Relaxed surfaces of CaMnSnO4 (Pmc21)

Miller indices refer to the conventional cell with roughly a = 3.2 Å, b = 11.2 Å, c = 9.4 Å. A slab's termination, or an adsorbate's site, needn't be the most stable one. Unless it was free, the lattice is the bulk crystal's, which may come from another functional.

A (010) slab (8 Ca, 8 Mn, 32 O and 8 Sn atoms), relaxed in r2SCAN+U:
56
Lattice="6.3111 0 0 0 9.5639 0 0 0 25.5552" pbc="T T F"
O 0 0.034 7.683
O 3.156 0.034 7.683
O 1.578 6.856 8.22
O 4.733 6.856 8.22
Ca 0 2.22 8.675
Ca 3.156 2.22 8.675
Mn 0 5.725 8.724
Mn 3.156 5.725 8.724
Sn 1.578 8.803 8.697
Sn 4.733 8.803 8.697
O 1.578 3.926 9.11
O 4.733 3.926 9.11
O 1.578 1.059 9.767
O 4.733 1.059 9.767
O 0 8.296 10.184
O 3.156 8.296 10.184
O 0 5.561 10.876
O 3.156 5.561 10.876
Sn 1.578 4.144 11.162
Sn 4.733 4.144 11.162
Mn 0 0.657 11.277
Mn 3.156 0.657 11.277
Ca 1.578 7.303 11.611
Ca 4.733 7.303 11.611
O 0 2.826 11.652
O 3.156 2.826 11.652
O 1.578 9.537 12.477
O 4.733 9.537 12.477
O 1.578 4.755 13.079
O 4.733 4.755 13.079
Ca 1.578 2.521 13.944
Ca 4.733 2.521 13.944
O 0 7.608 13.904
O 3.156 7.608 13.904
Mn 0 5.439 14.278
Mn 3.156 5.439 14.278
Sn 1.578 8.926 14.394
Sn 4.733 8.926 14.394
O 0 0.779 14.679
O 3.156 0.779 14.679
O 0 3.514 15.371
O 3.156 3.514 15.371
O 1.578 5.841 15.788
O 4.733 5.841 15.788
O 1.578 8.708 16.446
O 4.733 8.708 16.446
Mn 0 0.944 16.831
Mn 3.156 0.944 16.831
Sn 1.578 4.021 16.858
Sn 4.733 4.021 16.858
Ca 0 7.002 16.88
Ca 3.156 7.002 16.88
O 1.578 2.074 17.335
O 4.733 2.074 17.335
O 0 4.816 17.873
O 3.156 4.816 17.873

A (001) slab (16 Ca, 16 Mn, 64 O and 16 Sn atoms, net moment 0.2 μB), relaxed in r2SCAN+U with the first 56 atoms held:
112
Lattice="6.3111 0 0 0 11.1574 0 0 0 33.1218" pbc="T T F"
O 1.578 6.337 12.292
O 4.733 6.337 12.292
Ca 0 4.426 12.587
Ca 3.156 4.426 12.587
Ca 1.578 10.055 12.73
Ca 4.733 10.055 12.73
O 0 0.927 13.058
O 3.156 0.927 13.058
O 0 8.495 13.69
O 3.156 8.495 13.69
O 1.578 3.477 14.153
O 4.733 3.477 14.153
Sn 1.578 7.114 14.188
Sn 4.733 7.114 14.188
Sn 1.578 1.494 14.392
Sn 4.733 1.494 14.392
O 0 5.89 14.697
O 3.156 5.89 14.697
O 1.578 10.738 15.035
O 4.733 10.738 15.035
O 0 1.824 15.809
O 3.156 1.824 15.809
Mn 0 4.036 15.759
Mn 3.156 4.036 15.759
Mn 0 9.531 15.76
Mn 3.156 9.531 15.76
O 1.578 7.955 16.048
O 4.733 7.955 16.048
O 1.578 4.821 17.074
O 4.733 4.821 17.074
Ca 0 6.731 17.369
Ca 3.156 6.731 17.369
Ca 1.578 1.102 17.511
Ca 4.733 1.102 17.511
O 0 10.23 17.84
O 3.156 10.23 17.84
O 0 2.663 18.472
O 3.156 2.663 18.472
O 1.578 7.68 18.935
O 4.733 7.68 18.935
Sn 1.578 4.043 18.97
Sn 4.733 4.043 18.97
Sn 1.578 9.663 19.174
Sn 4.733 9.663 19.174
O 0 5.268 19.479
O 3.156 5.268 19.479
O 1.578 0.419 19.817
O 4.733 0.419 19.817
Mn 0 1.626 20.542
Mn 3.156 1.626 20.542
Mn 0 7.121 20.541
Mn 3.156 7.121 20.541
O 0 9.333 20.591
O 3.156 9.333 20.591
O 1.578 3.202 20.83
O 4.733 3.202 20.83
O 1.578 5.018 7.667
O 4.733 5.018 7.667
Ca 0 6.5 7.956
Ca 3.156 6.5 7.957
Ca 1.578 1.053 8.188
Ca 4.733 1.053 8.188
O 0 10.386 8.333
O 3.156 10.386 8.333
O 0 2.602 8.823
O 3.156 2.602 8.823
O 1.578 7.703 9.175
O 4.734 7.703 9.175
Sn 1.578 4.041 9.38
Sn 4.733 4.041 9.38
Sn 1.578 9.647 9.588
Sn 4.733 9.647 9.588
O 0 5.225 10.051
O 3.156 5.226 10.051
O 1.578 0.368 10.399
O 4.733 0.368 10.399
Mn 0 1.627 11.04
Mn 3.156 1.627 11.04
Mn 0 7.102 11.022
Mn 3.156 7.101 11.023
O 0 9.24 10.998
O 3.156 9.239 10.998
O 1.578 3.162 11.232
O 4.733 3.162 11.232
O 1.583 6.32 21.865
O 4.728 6.32 21.865
Ca 0 4.455 22.052
Ca 3.156 4.456 22.051
Ca 1.58 10.082 22.298
Ca 4.731 10.082 22.298
O 0 0.931 22.662
O 3.156 0.896 22.683
O 0 8.442 23.164
O 3.156 8.444 23.212
O 1.582 3.495 23.64
O 4.729 3.495 23.64
Sn 1.575 7.108 23.788
Sn 4.736 7.108 23.788
Sn 1.572 1.449 24.098
Sn 4.739 1.449 24.098
O 0 5.825 24.241
O 3.156 5.845 24.285
O 1.529 10.656 24.595
O 4.782 10.656 24.595
Mn 0 3.984 24.965
Mn 3.156 3.976 24.966
Mn 0 9.429 25.186
O 0 2.022 25.32
O 3.156 1.999 25.313
Mn 3.156 9.426 25.286
O 1.501 8.158 25.499
O 4.81 8.158 25.499

A (011) slab (16 Ca, 16 Mn, 64 O and 16 Sn atoms, net moment 0.2 μB), relaxed in r2SCAN+U with the first 44 atoms held:
112
Lattice="6.3111 0 0 0 14.6954 0 0 0 29.5426" pbc="T T F"
Ca 1.578 14.066 11.82
Ca 4.733 14.066 11.82
Mn 0 10.854 12.265
Mn 3.156 10.854 12.265
Sn 1.578 7.996 12.645
Sn 4.733 7.996 12.645
O 1.578 3.124 12.972
O 4.733 3.124 12.972
Ca 0 4.914 13.179
Ca 3.156 4.914 13.179
O 0 12.738 13.39
O 3.156 12.738 13.39
O 1.578 9.845 13.509
O 4.733 9.845 13.509
Mn 0 1.74 13.779
Mn 3.156 1.74 13.779
O 0 7.398 13.828
O 3.156 7.398 13.828
O 1.578 0.352 14.014
O 4.733 0.352 14.014
Sn 1.578 13.176 14.771
Sn 4.733 13.176 14.771
O 1.578 5.212 14.985
O 4.733 5.212 14.985
Ca 0 9.776 15.31
Ca 3.156 9.776 15.31
O 0 2.563 15.813
O 3.156 2.563 15.813
Mn 0 6.682 15.841
Mn 3.156 6.682 15.841
O 1.578 11.515 15.881
O 4.733 11.515 15.881
O 0 13.848 16.062
O 3.156 13.848 16.062
O 1.578 8.133 16.329
O 4.733 8.133 16.329
Sn 1.578 3.862 16.457
Sn 4.733 3.862 16.457
Ca 1.578 0.809 16.885
Ca 4.733 0.809 16.885
O 0 5.035 17.318
O 3.156 5.035 17.318
Mn 0 12.136 17.464
Mn 3.156 12.136 17.464
Sn 1.562 6.979 7.419
O 4.724 13.838 8.012
O 1.605 13.86 7.973
Ca 3.173 3.649 8.352
Ca 6.282 3.648 8.351
O 1.571 5.19 8.512
Mn 0.005 0.302 8.629
Mn 3.166 0.294 8.669
O 0 11.038 8.729
O 4.727 5.092 8.771
O 0.162 7.72 8.779
O 2.968 7.722 8.768
O 3.169 11.016 8.851
O 1.576 1.939 9.005
O 4.726 1.924 9.005
Ca 4.716 9.015 9.197
Sn 1.569 12.313 9.238
Sn 4.758 12.286 9.282
Ca 1.562 9.267 9.69
Mn 3.222 6.044 10.06
Mn 6.23 6.038 10.062
O 3.149 13.415 10.228
O 0.026 13.507 10.172
O 0.019 3.816 10.658
O 3.131 3.815 10.661
Sn 1.574 2.539 11.024
Sn 4.731 2.57 11.013
O 1.445 11.373 11.151
O 4.879 11.478 11.226
O 3.166 8.769 11.425
O 6.298 8.782 11.439
O 3.16 1.188 11.508
O 6.302 1.201 11.529
O 1.575 6.197 11.694
O 4.732 6.194 11.706
O 3.145 10.033 17.948
O 6.31 10.037 18.018
O 4.83 2.746 18.173
O 1.546 2.807 18.276
Sn 1.573 8.701 18.292
Sn 4.72 8.747 18.283
O 6.256 0.137 18.607
O 3.106 0.385 18.701
O 3.159 7.44 18.803
O 6.281 7.457 18.873
O 1.57 12.37 18.938
O 4.702 12.354 18.935
Ca 4.708 5.494 19.025
Mn 6.269 2.325 19.508
Ca 1.567 5.244 19.538
Mn 3.146 2.277 19.564
Sn 1.497 14.223 20.001
Sn 4.713 14.215 19.99
Ca 6.307 11.132 20.203
Ca 3.148 11.209 20.218
O 3.292 4.04 20.306
O 1.692 9.385 20.348
O 6.077 4.297 20.392
O 4.642 9.328 20.397
O 1.337 1.487 20.527
O 4.739 1.515 20.504
Mn 3.115 7.937 20.9
Mn 6.25 7.724 21.018
O 6.257 13.356 21.014
O 3.11 13.464 20.992
O 4.502 6.642 21.21
O 1.715 6.852 21.249
Sn 4.646 4.464 21.887

A (021) slab (24 Ca, 24 Mn, 96 O and 24 Sn atoms), relaxed in r2SCAN+U with the first 70 atoms held:
168
Lattice="6.3111 0 0 0 22.1441 0 0 0 29.4764" pbc="T T F"
Ca 1.578 1.629 11.823
Ca 4.733 1.629 11.823
Ca 0 12.553 11.795
Ca 3.156 12.553 11.795
O 1.578 10.794 12.187
O 4.733 10.794 12.187
Ca 0 17.844 12.214
Ca 3.156 17.844 12.214
O 1.578 19.675 12.183
O 4.733 19.675 12.183
Ca 1.578 6.87 12.329
Ca 4.733 6.87 12.329
O 1.578 3.964 12.395
O 4.733 3.964 12.395
Mn 0 9.752 13.403
Mn 3.156 9.752 13.403
O 1.578 13.427 13.404
O 4.733 13.427 13.404
Mn 0 20.781 13.475
Mn 3.156 20.781 13.475
O 0 1.672 13.655
O 3.156 1.672 13.655
Mn 0 15.096 13.73
Mn 3.156 15.096 13.73
O 1.578 16.627 13.715
O 4.733 16.627 13.715
Mn 0 3.982 13.803
Mn 3.156 3.982 13.803
O 1.578 8.517 14.08
O 4.733 8.517 14.08
O 0 6.131 14.247
O 3.156 6.131 14.247
O 0 18.93 14.541
O 3.156 18.93 14.541
O 1.578 21.521 14.815
O 4.733 21.521 14.815
Sn 1.578 1.407 15.098
Sn 4.733 1.407 15.098
O 0 11.196 15.055
O 3.156 11.196 15.055
Sn 1.578 12.634 15.237
Sn 4.733 12.634 15.237
O 1.578 3.437 15.309
O 4.733 3.437 15.309
Sn 1.578 17.873 15.342
Sn 4.733 17.873 15.342
Sn 1.578 6.997 15.409
Sn 4.733 6.997 15.409
O 0 14.025 15.666
O 3.156 14.025 15.666
O 0 16.747 16.284
O 3.156 16.747 16.284
O 0 1.23 16.413
O 3.156 1.23 16.413
O 0 8.056 16.408
O 3.156 8.056 16.408
Ca 1.578 9.89 16.642
Ca 4.733 9.89 16.642
Ca 0 20.814 16.614
Ca 3.156 20.814 16.614
Ca 0 3.962 17.032
Ca 3.156 3.962 17.032
O 1.578 5.793 17.002
O 4.733 5.793 17.002
O 1.578 19.056 17.006
O 4.733 19.056 17.006
Ca 1.578 15.131 17.148
Ca 4.733 15.131 17.148
O 1.578 12.226 17.214
O 4.733 12.226 17.214
Ca 6.302 20.007 7.401
O 1.323 18.335 7.74
O 4.973 18.334 7.75
Mn 3.145 17.976 8.541
O 1.441 5.427 8.705
O 4.869 5.428 8.705
O 0 14.895 8.829
O 3.157 14.899 8.841
O 1.53 22.076 8.77
O 4.78 22.075 8.769
Mn 0 12.725 8.926
Mn 3.156 12.702 8.922
Mn 6.308 17.674 8.895
Mn 3.155 1.049 9.046
Mn 0 6.778 9.002
Mn 3.155 6.849 8.975
Mn 6.31 1.129 9.113
O 1.444 8.045 9.142
O 4.868 8.045 9.142
O 3.156 10.705 9.594
O 0 10.765 9.633
O 3.154 19.735 9.709
O 6.31 19.779 9.677
O 3.155 2.86 10.118
O -0.001 2.852 10.192
O 1.589 13.093 10.158
O 4.724 13.093 10.159
Sn 1.579 15.198 10.178
Sn 4.734 15.197 10.18
O 1.458 17.223 10.224
O 4.863 17.221 10.236
Sn 1.569 4.413 10.416
Sn 4.742 4.413 10.417
Sn 1.589 20.724 10.445
Sn 4.721 20.723 10.445
Sn 1.562 9.626 10.463
Sn 4.749 9.626 10.463
O 3.155 5.71 10.891
O 0 5.731 10.976
O 3.155 22.098 11.148
O -0.001 22.076 11.194
O 3.156 8.532 11.405
O 0 8.562 11.498
O 0.002 15.099 11.559
O 3.156 15.226 11.552
O 4.733 21.676 18.025
Mn 0.008 6.855 18.247
Mn 3.147 6.854 18.246
Mn 3.18 17.972 18.197
Mn 6.287 17.971 18.197
O 0 9.946 18.446
O 3.155 9.946 18.446
O 1.578 2.777 18.514
O 4.733 2.767 18.467
O 1.578 21.737 18.523
Mn 0.002 12.211 18.57
Mn 3.154 12.21 18.57
Mn 0.034 1.324 18.666
Mn 3.121 1.324 18.666
O 4.733 16.703 18.926
O 1.578 16.777 18.919
O 0.014 14.358 19.104
O 3.141 14.358 19.104
O 0.036 5.065 19.287
O 3.12 5.066 19.287
O 1.578 7.647 19.537
O 4.733 7.641 19.53
Sn 4.733 20.835 19.778
Sn 1.578 9.626 19.916
Sn 4.733 9.621 19.916
O 3.353 19.3 19.924
O 6.114 19.3 19.924
O 1.578 11.656 20.051
O 4.733 11.657 20.05
Sn 4.733 4.108 20.159
Sn 1.578 3.96 20.295
Sn 4.733 15.128 20.326
Sn 1.578 15.176 20.37
Sn 1.578 21.159 20.537
O 3.422 0.035 20.576
O 6.044 0.035 20.576
Ca 1.578 18.097 20.834
O 3.227 2.871 20.93
O 6.24 2.87 20.93
Ca 4.733 17.892 21.046
Ca 0.014 6.805 21.232
Ca 3.142 6.805 21.232
O 0.021 16.346 21.201
O 3.135 16.346 21.201
O 0 9.491 21.256
O 3.156 9.491 21.256
Ca 0.002 12.262 21.6
Ca 3.153 12.262 21.6
Ca 4.733 1.494 21.731
O 1.578 5.391 21.691
O 4.733 5.443 21.66
O 1.578 13.782 21.747
O 4.733 13.788 21.745
